Relaxed crystal structures

BaAl2Te4 (P4/nbm), relaxed in HSEsol:
{"group": "P4/nbm", "origin": 2, "cell": {"a": 8.463, "c": 6.682}, "sites": [["Ba", "2a", 0.25, 0.25, 0], ["Al", "2c", 0.75, 0.25, 0], ["Al", "2d", 0.75, 0.25, 0.5], ["Te", "8m", 0.0814, 0.9186, 0.2508]]}

BaAl2Se4 (P4/nbm), relaxed in HSEsol:
{"group": "P4/nbm", "origin": 2, "cell": {"a": 7.977, "c": 6.16}, "sites": [["Ba", "2a", 0.25, 0.25, 0], ["Al", "2c", 0.75, 0.25, 0], ["Al", "2d", 0.75, 0.25, 0.5], ["Se", "8m", 0.0881, 0.9119, 0.2497]]}

Ba2Al6S11 (P1), relaxed in HSEsol:
{"group": "P1", "cell": {"a": 7.919, "b": 7.911, "c": 8.299, "alpha": 106.62, "beta": 107.83, "gamma": 106.26}, "sites": [["Ba", "1a", 0.983, 0.958, 0.949], ["Ba", "1a", 0.2154, 0.436, 0.5698], ["Al", "1a", 0.5977, 0.0103, 0.2018], ["Al", "1a", 0.7543, 0.3995, 0.6728], ["Al", "1a", 0.2091, 0.5669, 0.0633], ["Al", "1a", 0.3672, 0.9292, 0.5148], ["Al", "1a", 0.5475, 0.311, 0.9639], ["Al", "1a", 0.6838, 0.701, 0.4158], ["S", "1a", 0.3204, 0.7895, 0.9651], ["S", "1a", 0.4919, 0.1558, 0.4152], ["S", "1a", 0.651, 0.5415, 0.8698], ["S", "1a", 0.8264, 0.9239, 0.332], ["S", "1a", 0.9841, 0.3082, 0.8056], ["S", "1a", 0.116, 0.6744, 0.2824], ["S", "1a", 0.278, 0.0868, 0.7205], ["S", "1a", 0.4252, 0.4375, 0.1699], ["S", "1a", 0.5751, 0.8086, 0.6275], ["S", "1a", 0.7627, 0.2176, 0.117], ["S", "1a", 0.8986, 0.6123, 0.5788]]}

Ba2Al6S11 (P1), relaxed in r2SCAN:
{"group": "P1", "cell": {"a": 8.022, "b": 7.993, "c": 8.381, "alpha": 106.63, "beta": 107.94, "gamma": 106.17}, "sites": [["Ba", "1a", 0.983, 0.958, 0.949], ["Ba", "1a", 0.2153, 0.4361, 0.5686], ["Al", "1a", 0.5975, 0.0099, 0.2024], ["Al", "1a", 0.7547, 0.3993, 0.6727], ["Al", "1a", 0.2106, 0.5678, 0.0631], ["Al", "1a", 0.3687, 0.9296, 0.5145], ["Al", "1a", 0.5465, 0.3102, 0.9633], ["Al", "1a", 0.6825, 0.7004, 0.4154], ["S", "1a", 0.3227, 0.7895, 0.9673], ["S", "1a", 0.4946, 0.1551, 0.4167], ["S", "1a", 0.6518, 0.5378, 0.8693], ["S", "1a", 0.823, 0.9221, 0.332], ["S", "1a", 0.9851, 0.3118, 0.8068], ["S", "1a", 0.12, 0.6771, 0.2817], ["S", "1a", 0.2809, 0.0856, 0.7201], ["S", "1a", 0.4258, 0.439, 0.1684], ["S", "1a", 0.5751, 0.8092, 0.6255], ["S", "1a", 0.7584, 0.2155, 0.1162], ["S", "1a", 0.8941, 0.61, 0.5768]]}

Ba2Al6S11 (P1), relaxed in HSEsol:
{"group": "P1", "cell": {"a": 8.031, "b": 8.188, "c": 7.976, "alpha": 106.49, "beta": 108.01, "gamma": 108.98}, "sites": [["Ba", "1a", 0.12, 0.41, 0.47], ["Ba", "1a", 0.4717, 0.0654, 0.3525], ["Al", "1a", 0.8211, 0.7184, 0.0553], ["Al", "1a", 0.133, 0.5146, -0.0152], ["Al", "1a", 0.4632, 0.2787, 0.9216], ["Al", "1a", 0.6346, 0.6824, 0.3882], ["Al", "1a", 0.7568, 0.0531, 0.8447], ["Al", "1a", 0.0743, 0.8289, 0.7599], ["S", "1a", -0.0131, -0.0343, -0.0057], ["S", "1a", 0.2871, 0.7311, 0.8973], ["S", "1a", 0.5607, 0.4744, 0.7921], ["S", "1a", 0.757, 0.8867, 0.2782], ["S", "1a", 0.8929, 0.2513, 0.7294], ["S", "1a", 0.0688, 0.6648, 0.2152], ["S", "1a", 0.2113, 0.0387, 0.6588], ["S", "1a", 0.3563, 0.4145, 0.1439], ["S", "1a", 0.5084, 0.8038, 0.5752], ["S", "1a", 0.6833, 0.1946, 0.0783], ["S", "1a", 0.819, 0.5614, 0.5196]]}

Ba2Al6Se11 (P1), relaxed in HSEsol:
{"group": "P1", "cell": {"a": 8.302, "b": 8.268, "c": 8.743, "alpha": 106.87, "beta": 107.74, "gamma": 106.19}, "sites": [["Ba", "1a", 0.983, 0.958, 0.949], ["Ba", "1a", 0.2171, 0.4331, 0.583], ["Al", "1a", 0.5953, 0.0077, 0.2098], ["Al", "1a", 0.7509, 0.3992, 0.6813], ["Al", "1a", 0.2058, 0.564, 0.0696], ["Al", "1a", 0.365, 0.9244, 0.52], ["Al", "1a", 0.5468, 0.3075, 0.9696], ["Al", "1a", 0.6782, 0.6959, 0.4228], ["Se", "1a", 0.3144, 0.7885, 0.9684], ["Se", "1a", 0.4845, 0.1557, 0.4204], ["Se", "1a", 0.6504, 0.5476, 0.8822], ["Se", "1a", 0.8273, 0.9218, 0.3416], ["Se", "1a", 0.9799, 0.3002, 0.8087], ["Se", "1a", 0.1086, 0.6638, 0.2911], ["Se", "1a", 0.2706, 0.0844, 0.7247], ["Se", "1a", 0.4189, 0.428, 0.1753], ["Se", "1a", 0.5728, 0.8041, 0.6402], ["Se", "1a", 0.765, 0.2125, 0.1221], ["Se", "1a", 0.9013, 0.6115, 0.5863]]}

Ba5Al16S29 (P1), relaxed in HSEsol:
{"group": "P1", "cell": {"a": 8.016, "b": 7.951, "c": 19.148, "alpha": 92, "beta": 102.56, "gamma": 106.57}, "sites": [["Ba", "1a", 0.955, 0.991, 0.969], ["Ba", "1a", 0.063, 0.3186, 0.2035], ["Ba", "1a", 0.7394, 0.6948, 0.3588], ["Ba", "1a", 0.8475, 1.013, 0.5854], ["Ba", "1a", 0.5704, 0.4098, 0.7483], ["Al", "1a", 0.5694, 0.6352, 0.1478], ["Al", "1a", 0.2298, 0.8289, 0.183], ["Al", "1a", 0.5853, 0.2463, 0.2425], ["Al", "1a", 0.3097, 0.0658, 0.3553], ["Al", "1a", 0.9575, 0.2904, 0.3914], ["Al", "1a", 0.3111, 0.691, 0.4453], ["Al", "1a", 0.3548, 0.3188, 0.5312], ["Al", "1a", 0.0195, 0.5125, 0.5652], ["Al", "1a", 0.363, 0.932, 0.6261], ["Al", "1a", 0.0691, 0.7531, 0.7353], ["Al", "1a", 0.7369, 0.9485, 0.7695], ["Al", "1a", 0.0992, 0.3524, 0.8372], ["Al", "1a", 0.4534, 0.7691, 0.8856], ["Al", "1a", 0.4996, 0.3764, 0.9701], ["Al", "1a", 0.1639, 0.5852, 0.0083], ["Al", "1a", 0.5293, 1.0094, 0.0639], ["S", "1a", 0.6943, 0.2467, 0.03], ["S", "1a", 0.3607, 0.443, 0.0573], ["S", "1a", 0.0299, 0.6662, 0.0873], ["S", "1a", 0.728, 0.8795, 0.1108], ["S", "1a", 0.3758, 0.0823, 0.1426], ["S", "1a", 0.7482, 0.495, 0.21], ["S", "1a", 0.4117, 0.6738, 0.2274], ["S", "1a", 0.0946, 0.9205, 0.2601], ["S", "1a", 0.7838, 0.1114, 0.2929], ["S", "1a", 0.4341, 0.3215, 0.3159], ["S", "1a", 0.0866, 0.5447, 0.3531], ["S", "1a", 0.4942, 0.9273, 0.4143], ["S", "1a", 0.1498, 0.1319, 0.4352], ["S", "1a", 0.8165, 0.3347, 0.4741], ["S", "1a", 0.5111, 0.5614, 0.4925], ["S", "1a", 0.1587, 0.7699, 0.5249], ["S", "1a", 0.5319, 0.1791, 0.5948], ["S", "1a", 0.2033, 0.3613, 0.6122], ["S", "1a", 0.8725, 0.5968, 0.639], ["S", "1a", 0.5584, 0.7882, 0.669], ["S", "1a", 0.2177, 1.0066, 0.7022], ["S", "1a", 0.8811, 0.2135, 0.7409], ["S", "1a", 0.2538, 0.5955, 0.79], ["S", "1a", 0.9077, 0.7795, 0.8144], ["S", "1a", 0.6153, 1.0182, 0.8562], ["S", "1a", 0.2854, 0.2026, 0.8815], ["S", "1a", 0.9627, 0.4044, 0.9204], ["S", "1a", 0.64, 0.6174, 0.9259], ["S", "1a", 0.308, 0.8416, 0.9688]]}

Ba4Al5Te11I (I-4), relaxed in HSEsol:
{"group": "I-4", "cell": {"a": 9.416, "c": 16.566}, "sites": [["Ba", "8g", 0.6495, 0.2262, 0.117], ["Al", "2a", 0, 0, 0], ["Al", "8g", 0.097, 0.3106, 0.1653], ["Te", "8g", 0.2119, 0.1227, 0.0721], ["Te", "8g", 0.3154, 0.4209, 0.2382], ["Te", "4f", 0, 0.5, 0.0667], ["Te", "2d", 0, 0.5, 0.75], ["I", "2b", 0, 0, 0.5]]}

Ba5Al16S29 (P1), relaxed in HSEsol:
{"group": "P1", "cell": {"a": 8.322, "b": 7.89, "c": 18.495, "alpha": 91.7, "beta": 101.11, "gamma": 107.9}, "sites": [["Ba", "1a", 0.926, 0.949, 0.987], ["Ba", "1a", 0.4423, 0.0253, 0.1678], ["Ba", "1a", 0.7257, 0.6274, 0.3685], ["Ba", "1a", 0.2374, 0.7076, 0.551], ["Ba", "1a", 0.575, 0.3443, 0.7671], ["Al", "1a", 0.8646, 0.4001, 0.1232], ["Al", "1a", 0.5554, 0.5781, 0.1565], ["Al", "1a", 0.912, 0.9804, 0.2216], ["Al", "1a", 0.2389, 0.4133, 0.2726], ["Al", "1a", 0.2916, 0.023, 0.3604], ["Al", "1a", 0.9637, 0.2265, 0.392], ["Al", "1a", 0.6641, 0.0847, 0.5071], ["Al", "1a", 0.3583, 0.2617, 0.5421], ["Al", "1a", 0.7025, 0.661, 0.6013], ["Al", "1a", 0.0501, 0.0887, 0.6527], ["Al", "1a", 0.0635, 0.7107, 0.7434], ["Al", "1a", 0.7488, 0.8875, 0.7754], ["Al", "1a", 0.1186, 0.3106, 0.8411], ["Al", "1a", 0.4433, 0.745, 0.8942], ["Al", "1a", 0.4939, 0.3429, 0.9757], ["Al", "1a", 0.1627, 0.5467, 0.0086], ["S", "1a", 0.6671, 0.2031, 0.0363], ["S", "1a", 0.3471, 0.3927, 0.0628], ["S", "1a", 0.037, 0.6463, 0.0883], ["S", "1a", 0.7081, 0.8374, 0.1218], ["S", "1a", 0.0452, 0.2376, 0.1716], ["S", "1a", 0.7223, 0.4279, 0.211], ["S", "1a", 0.42, 0.6563, 0.2383], ["S", "1a", 0.1069, 0.8507, 0.2638], ["S", "1a", 0.7697, 0.0212, 0.3071], ["S", "1a", 0.4271, 0.2684, 0.313], ["S", "1a", 0.1096, 0.4841, 0.3583], ["S", "1a", 0.4673, 0.8855, 0.4207], ["S", "1a", 0.1482, 0.0751, 0.4484], ["S", "1a", 0.8391, 0.3293, 0.4715], ["S", "1a", 0.5012, 0.5171, 0.5018], ["S", "1a", 0.8448, 0.9199, 0.5545], ["S", "1a", 0.5259, 0.1127, 0.5965], ["S", "1a", 0.2252, 0.3398, 0.6249], ["S", "1a", 0.8945, 0.5303, 0.6454], ["S", "1a", 0.5548, 0.7111, 0.6827], ["S", "1a", 0.2302, 0.9445, 0.699], ["S", "1a", 0.9086, 0.1549, 0.7396], ["S", "1a", 0.2541, 0.5667, 0.7943], ["S", "1a", 0.9175, 0.7381, 0.8291], ["S", "1a", 0.6213, 0.9854, 0.8555], ["S", "1a", 0.3074, 0.1708, 0.8781], ["S", "1a", 0.9688, 0.3419, 0.9235], ["S", "1a", 0.6267, 0.5916, 0.9299], ["S", "1a", 0.313, 0.8107, 0.9806]]}

Ba5Al16S29 (P1), relaxed in HSEsol:
{"group": "P1", "cell": {"a": 6.96, "b": 9.43, "c": 19.166, "alpha": 79.96, "beta": 90.89, "gamma": 111.13}, "sites": [["Ba", "1a", 0.991, 0.054, 0.988], ["Ba", "1a", 0.1826, 0.6316, 0.048], ["Ba", "1a", 0.8486, 0.1371, 0.3192], ["Ba", "1a", 1.0258, 0.4938, 0.5456], ["Ba", "1a", 0.8696, 0.584, 0.7791], ["Al", "1a", 0.4927, 0.4327, 0.1438], ["Al", "1a", 0.7451, 0.8086, 0.1874], ["Al", "1a", 0.3506, 0.519, 0.3057], ["Al", "1a", 0.5737, 0.9271, 0.5493], ["Al", "1a", 0.4538, 1.0175, 0.7291], ["Al", "1a", 0.6033, 0.4182, 0.9647], ["Al", "1a", 0.6725, 0.1627, 0.1166], ["Al", "1a", 0.2895, 0.893, 0.2344], ["Al", "1a", 0.8941, 0.5902, 0.3519], ["Al", "1a", 0.2086, 0.9067, 0.4174], ["Al", "1a", 0.4864, 0.2818, 0.472], ["Al", "1a", 0.0859, 0.9965, 0.5883], ["Al", "1a", 0.4112, 0.3549, 0.6501], ["Al", "1a", 0.9826, 0.072, 0.7657], ["Al", "1a", 0.2866, 0.4119, 0.8224], ["Al", "1a", 0.5475, 0.775, 0.8892], ["S", "1a", 0.3431, 0.3547, 0.0454], ["S", "1a", 0.6619, 0.6853, 0.0985], ["S", "1a", 0.9111, 0.0586, 0.158], ["S", "1a", 0.225, 0.4207, 0.2117], ["S", "1a", 0.5248, 0.7783, 0.2809], ["S", "1a", 0.0899, 0.4489, 0.3855], ["S", "1a", 0.4082, 0.7894, 0.4695], ["S", "1a", 0.7248, 0.1753, 0.4942], ["S", "1a", 0.3232, 0.8979, 0.6336], ["S", "1a", 0.6493, 0.2655, 0.6917], ["S", "1a", 0.1762, 0.9355, 0.8012], ["S", "1a", 0.5061, 0.308, 0.8698], ["S", "1a", 0.7918, 0.6714, 0.9237], ["S", "1a", 0.3627, 0.9686, 0.1197], ["S", "1a", 0.6965, 0.3177, 0.1938], ["S", "1a", 0.9783, 0.699, 0.2377], ["S", "1a", 0.3071, 0.0502, 0.3102], ["S", "1a", 0.5731, 0.4054, 0.3561], ["S", "1a", 0.888, 0.7373, 0.4281], ["S", "1a", 0.1694, 0.0992, 0.4711], ["S", "1a", 0.4874, 0.4564, 0.5354], ["S", "1a", 0.7852, 0.8126, 0.6016], ["S", "1a", 0.0797, 0.1837, 0.6477], ["S", "1a", 0.3687, 0.5276, 0.707], ["S", "1a", 0.6626, 0.8877, 0.7709], ["S", "1a", 0.9667, 0.2367, 0.8322], ["S", "1a", 0.2433, 0.5877, 0.8788], ["S", "1a", 0.5153, 0.9214, 0.9585], ["S", "1a", 0.8276, 0.3128, 0.0144]]}
